Relaxed surfaces of InAlSn4Rb2 (P21)

Miller indices refer to the conventional cell with roughly a = 11.6 Å, b = 6.6 Å, c = 6.7 Å, beta = 90.3°. A slab's termination, or an adsorbate's site, needn't be the most stable one. Unless it was free, the lattice is the bulk crystal's, which may come from another functional.

A (100) slab (2 Al, 2 In, 4 Rb and 8 Sn atoms), relaxed in r2SCAN with the first 6 atoms held:
16
Lattice="6.5768 0 0 0 6.7207 0 0 0 26.1994" pbc="T T F"
Sn 4.562 2.411 11.609
Sn 2.251 4.262 11.713
Rb 5.592 5.772 12.467
Rb 2.304 0.887 13.732
Sn 5.539 2.397 14.487
Sn 1.273 4.248 14.591
Rb 3.806 2.603 7.805
Sn 5.526 5.621 8.744
Sn 0.72 0.951 9.203
Al 0.117 3.448 10.107
In 3.18 6.674 10.232
In 6.468 6.706 15.968
Al 3.405 3.211 16.092
Sn 4.008 5.708 16.996
Sn 2.237 1.039 17.455
Rb 0.518 4.057 18.394

A (100) slab (2 Al, 2 In, 4 Rb and 8 Sn atoms), relaxed in r2SCAN:
16
Lattice="6.5768 0 0 0 6.7207 0 0 0 26.2539" pbc="T T F"
Rb 2.731 0.709 7.833
Sn 1.108 4.316 8.804
Sn 5.674 2.5 9.33
In 6.349 6.576 10.073
Al 3.279 3.368 10.324
Sn 2.007 1 11.586
Sn 4.202 5.662 11.773
Rb 1.07 4.362 12.679
Rb 4.358 2.328 13.575
Sn 0.913 1.028 14.481
Sn 5.296 5.69 14.668
Al 6.568 3.322 15.93
In 3.06 0.114 16.181
Sn 2.386 4.19 16.923
Sn 4.396 2.374 17.45
Rb 6.02 5.981 18.421

A (10-1) slab (4 Al, 4 In, 8 Rb and 16 Sn atoms), relaxed in r2SCAN with the first 12 atoms held:
32
Lattice="6.5768 0 0 0 13.4067 0 0 0 26.5888" pbc="T T F"
Al 0.16 0.899 11.914
In 6.402 7.636 11.87
Sn 2.251 12.467 11.883
Sn 2.127 5.83 11.989
Rb 4.311 3.243 12.158
Rb 5.592 11.059 12.815
Rb 2.304 9.047 13.774
Rb 1.022 3.456 14.431
Sn 5.415 0.869 14.6
Al 3.448 5.8 14.674
Sn 5.539 7.639 14.706
In 3.113 12.47 14.719
Rb 0.929 7.408 7.984
Rb 1.304 13.395 8.195
Sn 5.646 4.474 8.612
Sn 5.492 10.969 8.73
In 3.605 2.543 9.107
Al 3.713 9.208 9.64
Sn 4.273 6.611 10.157
Sn 4.577 13.359 10.254
Sn 1.229 10.048 10.443
Sn 1.045 3.334 10.55
Sn 4.333 3.366 16.039
Sn 4.517 10.058 16.146
Sn 1.289 6.747 16.334
Sn 0.984 0.088 16.432
Al 0.425 10.898 16.949
In 0.316 4.156 17.482
Sn 2.204 9.137 17.859
Sn 2.357 2.225 17.977
Rb 4.592 6.711 18.393
Rb 4.218 12.698 18.605

A (101) slab (4 Al, 4 In, 8 Rb and 16 Sn atoms), relaxed in r2SCAN with the first 12 atoms held:
32
Lattice="6.5768 0 0 0 13.4374 0 0 0 26.5724" pbc="T T F"
Al 3.448 2.452 11.85
Sn 1.273 4.238 11.924
In 3.113 9.193 11.901
Sn 0.989 11.14 11.975
Rb 5.592 6.839 12.175
Rb 4.311 12.434 12.812
Rb 1.022 1.073 13.761
Rb 2.304 6.668 14.397
Sn 4.278 2.367 14.597
Sn 4.562 9.269 14.648
In 6.402 4.314 14.671
Al 0.16 11.054 14.722
Rb 1.134 11.008 7.636
Rb 2.084 3.315 8.236
Sn 4.267 12.296 8.64
Sn 4.525 5.807 8.65
Al 6.446 7.649 9.252
In 6.125 0.849 9.42
Sn 5.406 10.066 10.232
Sn 5.485 3.506 10.313
Sn 2.204 0.121 10.434
Sn 2.263 6.715 10.415
Sn 5.493 13.385 16.138
Sn 5.551 6.791 16.157
Sn 2.118 3.441 16.34
Sn 2.196 10.001 16.26
In 2.837 12.657 17.152
Al 3.158 5.858 17.321
Sn 0.979 1.211 17.932
Sn 1.237 7.699 17.922
Rb 5.372 10.191 18.337
Rb 4.422 2.499 18.936

A (201) slab (6 Al, 6 In, 12 Rb and 24 Sn atoms), relaxed in r2SCAN with the first 18 atoms held:
48
Lattice="6.5768 0 0 0 17.7898 0 0 0 29.1626" pbc="T T F"
Al 0.16 2.013 12.339
Al 3.448 10.734 12.434
Sn 4.562 0.301 12.852
Sn 5.415 4.645 12.874
Rb 2.304 15.55 13.465
Sn 2.251 1.635 14.14
Sn 0.989 6.285 14.104
Rb 4.311 7.782 14.472
In 6.402 13.415 14.493
In 3.113 4.422 14.67
Rb 1.022 10.055 14.691
Sn 5.539 16.201 15.023
Sn 4.278 11.551 15.059
Rb 5.592 2.286 15.698
Sn 2.127 13.192 16.288
Sn 1.273 17.535 16.31
Al 0.16 7.102 16.728
Al 3.448 15.824 16.823
Sn 4.598 12.776 8.343
Al 6.544 14.678 8.423
Sn 5.517 17.18 8.398
Rb 1.991 10.408 8.621
Sn 2.35 14.208 9.705
Rb 4.107 2.602 9.824
Rb 0.943 5.008 9.885
Sn 0.773 0.693 10.028
In 3.201 17.016 10.187
Sn 4.222 6.273 10.639
In 6.105 8.402 10.665
Sn 5.504 11.18 10.661
Rb 5.412 14.796 11.535
Sn 2.194 8.074 11.852
Sn 1.329 12.425 11.889
Sn 4.618 5.412 17.274
Sn 5.483 9.762 17.31
Rb 2.124 3.041 17.627
Sn 2.216 6.656 18.502
In 2.817 9.435 18.497
Sn 0.934 11.564 18.524
In 6.489 0.821 18.976
Sn 4.061 17.144 19.135
Rb 4.232 12.828 19.278
Rb 0.819 15.234 19.338
Sn 5.639 3.628 19.457
Rb 5.279 7.429 20.542
Al 3.256 3.158 20.739
Sn 2.229 0.657 20.764
Sn 1.309 5.06 20.82
